Relaxed surfaces of Mg2Pt3B (P4332)

Miller indices refer to the conventional cell with roughly a = 6.9 Å. A slab's termination, or an adsorbate's site, needn't be the most stable one. Unless it was free, the lattice is the bulk crystal's, which may come from another functional.

A (110) slab with C added as an adsorbate (8 B, 1 C, 16 Mg and 24 Pt atoms), relaxed in r2SCAN with the first 24 atoms held:
49
Lattice="6.9639 0 0 0 9.8484 0 0 0 23.5831" pbc="T T F"
Mg 4.45 2.894 6.169
Mg 0.772 9.417 6.169
Mg 6.821 4.782 6.342
Mg 5.365 7.529 6.342
Pt 5.119 0.285 6.489
Pt 0.104 2.177 6.489
Pt 2.23 4.009 7.227
B 2.611 6.155 7.245
Pt 2.993 8.301 7.227
Pt 2.611 1.231 7.376
Pt 4.499 5.461 7.788
Pt 0.724 6.849 7.788
B 4.189 0.06 8.313
B 1.033 2.402 8.313
Pt 6.093 1.231 9.045
Pt 6.589 3.99 9.015
Pt 5.598 8.321 9.015
Mg 3.896 2.845 9.126
Mg 1.327 9.466 9.126
B 6.093 6.155 9.172
Mg 2.044 4.887 9.716
Mg 3.179 7.423 9.716
Pt 3.909 0.258 10.429
Pt 1.313 2.204 10.429
Pt 4.744 5.189 10.618
Pt 0.479 7.121 10.618
Mg 5.487 2.483 11.352
Mg 6.7 9.828 11.352
B 2.611 1.231 11.862
Mg 0.372 4.545 11.86
Mg 4.851 7.766 11.86
Pt 3.091 3.404 12.149
Pt 2.611 6.155 12.134
Pt 2.132 8.907 12.149
B 4.52 5.016 12.728
B 0.703 7.295 12.728
Pt 4.166 0.563 13.297
Pt 1.057 1.9 13.297
Pt 6.093 6.155 13.642
B 6.093 1.231 13.814
Pt 5.774 3.355 13.794
Pt 6.413 8.956 13.794
Mg 1.059 4.449 14.73
Pt 3.706 4.995 14.693
Pt 1.516 7.315 14.693
Mg 4.164 7.861 14.73
Mg 3.459 2.465 14.845
Mg 1.764 9.846 14.845
C 2.611 6.155 15.669

A (110) slab with C added as an adsorbate (8 B, 1 C, 16 Mg and 24 Pt atoms), relaxed in r2SCAN with the first 24 atoms held:
49
Lattice="6.9639 0 0 0 9.8484 0 0 0 23.5831" pbc="T T F"
Mg 4.45 2.894 6.169
Mg 0.772 9.417 6.169
Mg 6.821 4.782 6.342
Mg 5.365 7.529 6.342
Pt 5.119 0.285 6.489
Pt 0.104 2.177 6.489
Pt 2.23 4.009 7.227
B 2.611 6.155 7.245
Pt 2.993 8.301 7.227
Pt 2.611 1.231 7.376
Pt 4.499 5.461 7.788
Pt 0.724 6.849 7.788
B 4.189 0.06 8.313
B 1.033 2.402 8.313
Pt 6.093 1.231 9.045
Pt 6.589 3.99 9.015
Pt 5.598 8.321 9.015
Mg 3.896 2.845 9.126
Mg 1.327 9.466 9.126
B 6.093 6.155 9.172
Mg 2.044 4.887 9.716
Mg 3.179 7.423 9.716
Pt 3.909 0.258 10.429
Pt 1.313 2.204 10.429
Pt 4.697 5.174 10.606
Pt 0.472 7.077 10.583
Mg 5.49 2.395 11.367
Mg 6.319 9.448 11.359
Mg 0.352 4.444 11.754
B 2.631 1.318 11.869
Pt 1.972 9.077 11.97
Pt 2.499 6.165 12.101
Pt 3.033 3.449 12.218
B 4.543 4.938 12.683
B 0.806 7.457 12.755
Mg 4.179 7.925 13.111
Pt 4.247 0.699 13.231
Pt 6.174 6.202 13.355
Pt 1.151 1.808 13.499
Pt 5.81 3.41 13.785
B 6.126 1.303 13.901
Pt 6.605 9.077 13.954
Mg 1.132 4.422 14.577
Pt 3.687 5.391 14.574
Mg 3.494 2.651 14.838
Pt 1.436 7.056 14.807
Mg 2.262 9.518 14.821
C 3.328 7.204 15.32
Mg 5.545 7.294 15.641

A (110) slab with O added as an adsorbate (8 B, 16 Mg, 1 O and 24 Pt atoms), relaxed in r2SCAN with the first 24 atoms held:
49
Lattice="6.9639 0 0 0 9.8484 0 0 0 23.5831" pbc="T T F"
Mg 4.45 2.894 6.169
Mg 0.772 9.417 6.169
Mg 6.821 4.782 6.342
Mg 5.365 7.529 6.342
Pt 5.119 0.285 6.489
Pt 0.104 2.177 6.489
Pt 2.23 4.009 7.227
B 2.611 6.155 7.245
Pt 2.993 8.301 7.227
Pt 2.611 1.231 7.376
Pt 4.499 5.461 7.788
Pt 0.724 6.849 7.788
B 4.189 0.06 8.313
B 1.033 2.402 8.313
Pt 6.093 1.231 9.045
Pt 6.589 3.99 9.015
Pt 5.598 8.321 9.015
Mg 3.896 2.845 9.126
Mg 1.327 9.466 9.126
B 6.093 6.155 9.172
Mg 2.044 4.887 9.716
Mg 3.179 7.423 9.716
Pt 3.909 0.258 10.429
Pt 1.313 2.204 10.429
Pt 4.778 5.181 10.635
Pt 0.488 7.107 10.596
Mg 5.621 2.415 11.371
Mg 6.29 9.381 11.418
B 2.615 1.286 11.926
Mg 0.365 4.575 11.896
Pt 2.589 6.15 12.024
Pt 3.168 3.4 12.06
Pt 2.042 9.037 12.115
B 0.693 7.368 12.736
B 4.557 4.981 12.751
Pt 4.36 0.688 13.113
Pt 1.048 2.08 13.257
Mg 4.071 7.847 13.539
Pt 6.129 6.166 13.643
B 6.256 1.227 13.847
Pt 5.677 3.39 13.873
Pt 6.522 8.958 14.035
Pt 3.584 5.236 14.552
Pt 1.656 7.177 14.554
Mg 0.967 4.549 14.811
Mg 3.299 2.588 14.943
Mg 1.833 0.045 15.004
Mg 4.864 0.121 15.756
O 3.204 0.963 16.004

A (110) slab with O added as an adsorbate (8 B, 16 Mg, 1 O and 24 Pt atoms), relaxed in r2SCAN with the first 24 atoms held:
49
Lattice="6.9639 0 0 0 9.8484 0 0 0 23.5831" pbc="T T F"
Mg 4.45 2.894 6.169
Mg 0.772 9.417 6.169
Mg 6.821 4.782 6.342
Mg 5.365 7.529 6.342
Pt 5.119 0.285 6.489
Pt 0.104 2.177 6.489
Pt 2.23 4.009 7.227
B 2.611 6.155 7.245
Pt 2.993 8.301 7.227
Pt 2.611 1.231 7.376
Pt 4.499 5.461 7.788
Pt 0.724 6.849 7.788
B 4.189 0.06 8.313
B 1.033 2.402 8.313
Pt 6.093 1.231 9.045
Pt 6.589 3.99 9.015
Pt 5.598 8.321 9.015
Mg 3.896 2.845 9.126
Mg 1.327 9.466 9.126
B 6.093 6.155 9.172
Mg 2.044 4.887 9.716
Mg 3.179 7.423 9.716
Pt 3.909 0.258 10.429
Pt 1.313 2.204 10.429
Pt 4.806 5.186 10.663
Pt 0.425 7.109 10.659
Mg 5.581 2.537 11.353
Mg 6.658 9.812 11.361
B 2.585 1.204 11.904
Mg 4.806 7.784 11.915
Pt 2.627 6.141 12.042
Pt 3.138 3.353 12.066
Mg 0.5 4.518 12.141
Pt 2.114 8.888 12.053
B 4.449 4.987 12.799
B 0.639 7.354 12.76
Pt 0.912 1.882 13.176
Pt 4.106 0.601 13.367
Pt 6.016 6.169 13.715
Pt 6.375 8.946 13.841
B 6.031 1.233 13.855
Pt 5.619 3.355 13.883
Pt 1.569 7.123 14.556
Pt 3.612 5.295 14.658
Mg 1.779 9.715 14.696
Mg 3.138 2.639 14.824
Mg 4.156 7.89 14.836
Mg 0.664 4.594 15.243
O 2.37 4.05 15.839

A (110) slab (8 B, 16 Mg and 24 Pt atoms), relaxed in r2SCAN with the first 24 atoms held:
48
Lattice="6.9639 0 0 0 9.8484 0 0 0 23.5831" pbc="T T F"
Mg 4.45 2.894 6.169
Mg 0.772 9.417 6.169
Mg 6.821 4.782 6.342
Mg 5.365 7.529 6.342
Pt 5.119 0.285 6.489
Pt 0.104 2.177 6.489
Pt 2.23 4.009 7.227
B 2.611 6.155 7.245
Pt 2.993 8.301 7.227
Pt 2.611 1.231 7.376
Pt 4.499 5.461 7.788
Pt 0.724 6.849 7.788
B 4.189 0.06 8.313
B 1.033 2.402 8.313
Pt 6.093 1.231 9.045
Pt 6.589 3.99 9.015
Pt 5.598 8.321 9.015
Mg 3.896 2.845 9.126
Mg 1.327 9.466 9.126
B 6.093 6.155 9.172
Mg 2.044 4.887 9.716
Mg 3.179 7.423 9.716
Pt 3.909 0.258 10.429
Pt 1.313 2.204 10.429
Pt 4.798 5.183 10.653
Pt 0.431 7.136 10.654
Mg 5.526 2.503 11.368
Mg 6.67 9.814 11.372
B 2.613 1.235 11.911
Mg 0.417 4.543 11.961
Pt 2.614 6.157 12.04
Mg 4.813 7.774 11.95
Pt 3.106 3.402 12.064
Pt 2.126 8.914 12.083
B 4.517 4.978 12.768
B 0.701 7.335 12.767
Pt 4.21 0.555 13.298
Pt 1.019 1.933 13.291
Pt 6.09 6.155 13.703
B 6.104 1.228 13.843
Pt 5.713 3.377 13.863
Pt 6.467 8.934 13.861
Pt 3.584 5.214 14.593
Pt 1.634 7.108 14.59
Mg 3.329 2.619 14.743
Mg 1.876 9.716 14.746
Mg 0.962 4.507 14.923
Mg 4.245 7.824 14.903
